Relaxed structures from a DFT study of an interstitial N2 molecule in amorphous In-Ga oxide (In:Ga = 1:5)

They can include metastable forms and reference structures, such as a clean host or a free molecule. Learned potentials proposed many of the starting structures, and made any amorphous part.

A periodic cell (Ga60In12N2O108), relaxed in r2SCAN:
182
Lattice="13.0556 0 0 0 13.0556 0 0 0 13.0556" pbc="T T T"
O 11.633 5.096 0.213
In 7.849 7.74 0.166
O 9.208 11.787 0.191
Ga 11.348 7.049 0.299
O 11.381 9.285 0.257
O 9.567 6.576 0.542
Ga 0.36 4.649 0.642
In 2.004 7.687 0.738
O 0.127 2.764 0.784
Ga 4.552 9.238 0.768
O 3.966 0.674 1.025
O 5.741 3.3 1.036
O 2.084 5.562 1.027
O 7.192 5.745 0.966
Ga 4.029 2.461 1.121
O 3.962 10.945 1.142
Ga 5.527 5.128 1.238
O 8.587 9.318 1.341
O 9.277 3.688 1.355
O 6.508 12.448 1.36
O 12.563 11.194 1.636
O 10.202 0.673 1.709
Ga 1.464 11.066 1.723
Ga 8.76 5.406 1.78
O 3.808 8.174 2.042
O 1.134 9.188 2.03
Ga 12.251 9.319 1.983
Ga 4.747 12.417 1.968
O 11.667 7.491 2.14
In 8.471 12.201 2.176
O 0.066 0.63 2.32
O 3.011 3.286 2.37
Ga 11.591 12.627 2.528
Ga 0.108 2.496 2.646
O 0.29 4.445 2.668
Ga 2.777 5.144 2.744
O 4.614 5.676 2.714
O 6.734 7.747 2.795
In 9.441 2.291 2.894
Ga 7.916 9.078 3.041
O 10.245 11.396 3.07
Ga 5.005 7.476 3.297
O 1.986 11.859 3.257
O 9.373 5.861 3.451
O 7.56 10.816 3.515
O 8.174 0.783 3.562
O 11.445 2.661 3.572
O 1.526 6.752 3.616
Ga 10.596 7.262 3.591
O 7.652 3.732 3.765
O 4.673 12.064 3.775
O 12.219 9.421 3.909
Ga 0.89 0.173 4.023
O 9.508 8.705 3.967
O 1.327 2.01 4.099
Ga 0.249 5.572 4.124
O 4.771 2.15 4.259
Ga 3.048 2.737 4.333
In 1.096 8.641 4.377
Ga 10.589 10.175 4.394
Ga 6.074 11.125 4.526
O 12.158 12.762 4.465
O 2.795 4.599 4.572
O 5.512 9.418 4.65
Ga 6.155 3.154 4.768
Ga 8.617 4.874 4.843
O 11.779 6.5 4.795
Ga 3.164 11.559 4.823
O 4.152 7.213 4.974
O 2.681 9.742 5.118
Ga 11.692 3.358 5.233
Ga 7.965 0.541 5.338
O 9.889 3.723 5.555
O 0.116 4.371 5.586
O 1.922 12.742 5.588
O 5.532 4.685 5.674
Ga 3.848 5.569 5.8
Ga 4.213 8.887 5.779
O 6.81 12.267 5.809
O 7.383 2.209 6.026
O 10.56 10.98 6.04
Ga 11.239 12.713 6.046
O 9.651 0.663 6.118
O 8.076 5.75 6.31
O 0.406 8.167 6.406
N 7.54 9.125 6.41
O 2.696 2.697 6.523
Ga 11.823 7.35 6.502
O 10.264 8.373 6.54
O 4.242 11.525 6.46
O 11.587 2.312 6.746
Ga 9.683 2.398 6.865
Ga 1.401 3.963 6.892
N 7.648 10.009 7.048
O 2.357 5.504 7.066
Ga 6.423 5.437 7.191
O 5.106 1.302 7.327
Ga 1.339 12.356 7.255
Ga 5.656 12.602 7.26
O 12.651 12.948 7.266
O 4.709 6.311 7.585
O 4.572 9.046 7.579
Ga 10.375 9.986 7.646
O 11.183 6.22 7.788
In 9.116 6.987 7.811
Ga 3.422 1.746 7.913
Ga 6.889 2.11 7.852
O 1.914 10.77 7.934
Ga 12.703 1.658 8.053
O 6.201 3.82 8.21
Ga 3.759 10.627 8.228
O 7.302 0.329 8.285
In 0.85 8.999 8.325
O 8.813 2.583 8.444
O 0.637 3.205 8.442
O 7.053 6.829 8.357
O 1.92 0.651 8.459
O 11.946 9.582 8.504
O 10.107 11.757 8.549
Ga 3.115 6.189 8.618
Ga 5.589 7.891 8.684
O 5.097 11.794 8.827
O 2.416 7.832 8.956
O 9.448 8.913 8.974
O 11.562 1.167 9.347
Ga 8.587 12.572 9.305
O 9.305 5.647 9.469
O 4.051 2.302 9.604
Ga 11.245 5.79 9.611
Ga 5.039 3.887 9.651
O 0.186 5.784 9.709
O 6.457 9.212 9.726
O 3.5 4.88 9.853
Ga 11.303 12.393 9.922
In 10.063 2.424 10.181
Ga 0.251 3.894 10.247
O 11.428 4.005 10.224
O 4.611 7.377 10.214
Ga 8.233 9.471 10.202
O 3.631 10.166 10.159
Ga 5.868 10.91 10.226
Ga 1.309 0.407 10.282
Ga 11.509 9.034 10.255
O 7.739 11.294 10.284
O 0.099 12.102 10.295
O 0.393 8.852 10.512
Ga 7.975 5.246 10.621
O 9.62 0.323 10.674
Ga 3.064 8.424 10.687
O 6.391 4.171 10.866
O 11.332 7.265 10.886
O 0.59 1.971 10.985
O 11.029 10.685 11.028
O 2.908 0.094 11.128
Ga 0.393 7.027 11.103
Ga 3.996 1.545 11.331
O 7.309 6.756 11.368
O 8.848 3.878 11.644
O 2.247 6.95 11.565
O 5.771 1.315 11.716
Ga 5.545 7.018 11.729
O 8.878 8.992 11.803
O 0.932 4.486 11.877
O 5.496 11.598 11.875
In 2.937 4.947 11.961
In 3.363 11.3 12.062
O 10.793 2.246 12.296
In 12.626 11.128 12.335
O 3.499 2.942 12.421
Ga 12.606 1.66 12.508
In 7.037 2.885 12.474
O 3.169 9.092 12.524
O 11.798 13.052 12.541
Ga 6.572 12.957 12.644
Ga 9.895 0.44 12.764
O 8.075 1.087 12.848
O 4.67 5.8 12.776
Ga 10.31 3.929 12.864
O 5.894 8.486 12.857
O 0.098 7.188 12.96
Ga 9.695 10.06 13.037
O 1.499 11.385 12.973

A periodic cell (Ga60In12N2O108), relaxed in HSE06:
182
Lattice="13.0556 0 0 0 13.0556 0 0 0 13.0556" pbc="T T T"
Ga 9.687 10.056 -0.001
In 7.88 7.72 0.121
O 11.666 5.053 0.232
O 9.198 11.781 0.215
Ga 11.373 6.965 0.337
O 11.407 9.385 0.258
O 9.585 6.522 0.497
Ga 0.396 4.603 0.648
In 1.993 7.697 0.721
O 0.148 2.735 0.795
Ga 4.552 9.237 0.76
O 3.988 0.699 1.039
O 5.758 3.33 1.011
O 2.07 5.582 1.034
O 7.2 5.789 0.995
Ga 4.052 2.481 1.113
O 3.987 10.954 1.107
Ga 5.537 5.155 1.223
O 8.612 9.249 1.336
O 9.292 3.698 1.382
O 6.509 12.466 1.362
O 10.188 0.673 1.719
Ga 1.45 11.064 1.732
O 12.573 11.214 1.686
Ga 8.762 5.412 1.789
O 3.809 8.184 2.037
O 1.125 9.183 2.019
Ga 12.251 9.331 1.976
Ga 4.745 12.42 1.961
O 11.63 7.517 2.127
In 8.466 12.219 2.19
O 0.045 0.638 2.347
O 3.039 3.309 2.36
Ga 11.58 12.633 2.554
Ga 0.103 2.493 2.664
O 0.297 4.43 2.673
Ga 2.794 5.158 2.737
O 4.615 5.697 2.695
In 9.451 2.291 2.898
O 6.734 7.742 2.865
Ga 7.922 9.067 3.035
O 10.232 11.41 3.095
O 1.993 11.867 3.249
Ga 4.997 7.492 3.303
O 9.373 5.877 3.454
O 7.538 10.807 3.475
O 8.191 0.794 3.575
O 11.438 2.673 3.589
O 1.517 6.753 3.631
Ga 10.601 7.274 3.606
O 7.657 3.74 3.782
O 4.664 12.058 3.764
O 12.217 9.404 3.904
Ga 0.891 0.169 4.025
O 9.516 8.718 3.966
O 1.354 2.001 4.082
Ga 0.265 5.552 4.131
O 4.778 2.168 4.267
Ga 3.059 2.747 4.307
In 1.085 8.63 4.386
Ga 10.599 10.179 4.399
Ga 6.07 11.127 4.506
O 12.158 12.765 4.483
O 2.801 4.604 4.562
O 5.482 9.438 4.654
Ga 6.161 3.166 4.776
Ga 8.616 4.89 4.847
O 11.79 6.489 4.784
Ga 3.158 11.552 4.82
O 4.146 7.219 4.978
O 2.663 9.736 5.113
Ga 7.964 0.542 5.345
Ga 11.674 3.371 5.25
O 9.877 3.734 5.568
O 0.12 4.355 5.59
O 1.91 12.723 5.583
O 5.533 4.691 5.678
Ga 3.85 5.572 5.796
Ga 4.198 8.892 5.782
O 6.798 12.271 5.792
O 7.386 2.206 6.033
O 10.581 10.969 6.05
O 9.649 0.66 6.126
Ga 11.238 12.708 6.06
O 8.072 5.754 6.317
N 7.554 9.124 6.345
O 0.399 8.149 6.403
O 2.696 2.687 6.537
Ga 11.82 7.33 6.498
O 10.274 8.354 6.53
O 4.226 11.529 6.464
O 11.561 2.327 6.756
Ga 9.662 2.4 6.866
Ga 1.406 3.946 6.899
N 7.586 9.988 7.009
O 2.37 5.48 7.068
Ga 6.419 5.444 7.194
Ga 1.343 12.366 7.258
Ga 5.647 12.591 7.251
O 12.66 12.973 7.266
O 5.111 1.29 7.352
O 4.709 6.315 7.578
O 4.555 9.047 7.583
Ga 10.381 9.963 7.645
O 11.171 6.205 7.779
In 9.109 6.988 7.81
Ga 3.427 1.742 7.921
Ga 6.887 2.1 7.855
O 1.9 10.764 7.915
Ga 12.67 1.67 8.055
O 6.201 3.815 8.205
Ga 3.743 10.625 8.236
O 7.311 0.32 8.277
O 7.042 6.846 8.341
In 0.859 8.991 8.299
O 0.632 3.188 8.445
O 1.955 0.625 8.474
O 8.814 2.569 8.456
O 11.946 9.536 8.502
O 10.124 11.755 8.546
Ga 3.128 6.184 8.608
Ga 5.588 7.909 8.69
O 5.098 11.774 8.817
O 2.405 7.812 8.943
O 9.376 8.921 8.902
Ga 8.606 12.574 9.291
O 11.553 1.165 9.354
O 9.299 5.66 9.473
O 4.048 2.309 9.611
Ga 5.05 3.882 9.649
Ga 11.243 5.787 9.597
O 0.179 5.756 9.719
O 6.449 9.222 9.75
O 3.532 4.896 9.857
Ga 11.31 12.387 9.921
In 10.068 2.416 10.188
O 11.417 4.001 10.222
O 4.601 7.404 10.216
Ga 8.238 9.477 10.187
O 3.57 10.174 10.156
Ga 5.896 10.935 10.218
Ga 1.312 0.412 10.285
Ga 0.238 3.882 10.258
Ga 11.585 9.047 10.274
O 7.755 11.298 10.265
O 0.096 12.123 10.316
O 0.442 8.835 10.486
Ga 7.982 5.238 10.627
O 9.626 0.32 10.673
Ga 3.031 8.426 10.672
O 11.353 7.277 10.839
O 6.413 4.147 10.851
O 0.572 1.967 10.988
O 11.063 10.687 11.006
Ga 0.389 7.017 11.088
O 2.894 0.106 11.162
Ga 3.987 1.553 11.337
O 7.291 6.739 11.366
O 2.236 6.947 11.565
O 5.758 1.318 11.723
O 8.847 3.879 11.662
Ga 5.534 7.047 11.727
O 8.886 9.008 11.79
O 0.952 4.469 11.88
In 2.944 4.958 11.947
O 5.489 11.611 11.855
In 3.348 11.29 12.05
O 10.788 2.248 12.303
O 3.51 2.959 12.42
In 12.603 11.152 12.375
Ga 12.595 1.66 12.513
In 7.031 2.873 12.454
O 3.175 9.077 12.519
O 11.783 0.003 12.567
Ga 6.554 12.961 12.649
Ga 9.88 0.431 12.769
O 8.066 1.083 12.825
O 4.675 5.804 12.758
Ga 10.304 3.925 12.879
O 0.079 7.221 12.938
O 5.91 8.475 12.88
O 1.489 11.352 12.979
